Relaxed crystal structures

Co3Se4O10Cl2 (C2/m), relaxed in r2SCAN+U:
{"group": "C2/m", "cell": {"a": 7.26, "b": 13.992, "c": 5.881, "beta": 107.33}, "sites": [["Co", "2a", 0, 0, 0], ["Co", "4h", 0, 0.1285, 0.5], ["Se", "8j", 0.1521, 0.3386, 0.7748], ["Cl", "4i", 0.2103, 0, 0.7483], ["O", "4h", 0, 0.387, 0.5], ["O", "8j", 0.1403, 0.1085, 0.2363], ["O", "8j", 0.1878, 0.2253, 0.7125]]}

Co5O8 (Imm2), relaxed in r2SCAN+U:
{"group": "Imm2", "cell": {"a": 5.665, "b": 5.708, "c": 7.974}, "sites": [["Co", "2a", 0, 0, 0], ["Co", "4c", 0.2454, 0, 0.3755], ["Co", "4d", 0, 0.2464, 0.6204], ["O", "4c", 0.2194, 0, 0.6035], ["O", "4c", 0.2786, 0, 0.1383], ["O", "4d", 0, 0.2185, 0.3837], ["O", "4d", 0, 0.2772, 0.8613]]}

Co2O(SeO4)Cl (P21/m), relaxed in r2SCAN+U:
{"group": "P2_1/m", "cell": {"a": 8.646, "b": 6.109, "c": 5.329, "beta": 112.74}, "sites": [["Co", "2a", 0, 0, 0], ["Co", "2e", 0.6691, 0.25, 0.7455], ["Se", "2e", 0.3885, 0.25, 0.0614], ["Cl", "2e", 0.0546, 0.25, 0.3528], ["O", "2e", 0.9111, 0.25, 0.8026], ["O", "4f", 0.2669, 0.0351, 1.0474], ["O", "2e", 0.5571, 0.25, 0.3424], ["O", "2e", 0.44, 0.25, 0.798]]}

Co9O10 (P2), relaxed in r2SCAN+U:
{"group": "P2", "cell": {"a": 7.148, "b": 4.568, "c": 7.19, "beta": 90.32}, "sites": [["Co", "2e", 0.2873, 0.5067, 0.0938], ["Co", "2e", 0.9006, 0.5, 0.3001], ["Co", "2e", 0.4036, 0.0023, 0.8042], ["Co", "2e", 0.2004, 0.0018, 0.4006], ["Co", "1d", 0.5, 0.4998, 0.5], ["O", "2e", 0.1188, 0.2894, 0.2185], ["O", "2e", 0.2257, 0.7213, 0.895], ["O", "1c", 0.5, 0.2709, 0], ["O", "1b", 0, 0.7559, 0.5], ["O", "2e", 0.3962, 0.7459, 0.2958], ["O", "2e", 0.3022, 0.2471, 0.6038]]}
